Relaxed crystal structures

Ca3GeN3 (R-3), relaxed in r2SCAN+rVV10:
{"group": "R-3", "cell": {"a": 9.148, "c": 9.25}, "sites": [["Ca", "18f", 0.0478, 0.2782, 0.1742], ["Ge", "6c", 0, 0, 0.3695], ["N", "18f", 0.043, 0.2148, 0.695]]}

CaMgTe2O8 (P2/c), relaxed in r2SCAN+rVV10:
{"group": "P2/c", "cell": {"a": 4.89, "b": 12.349, "c": 4.958, "beta": 87.78}, "sites": [["Ca", "2e", 0, 0.1751, 0.25], ["Te", "2e", 0, 0.4287, 0.25], ["Mg", "2f", 0.5, 0.6722, 0.25], ["Te", "2f", 0.5, 0.9232, 0.25], ["O", "4g", 0.2169, 0.4504, 0.57], ["O", "4g", 0.2821, 0.9585, 0.5756], ["O", "4g", 0.2345, 0.3279, 0.09], ["O", "4g", 0.2805, 0.8159, 0.1154]]}
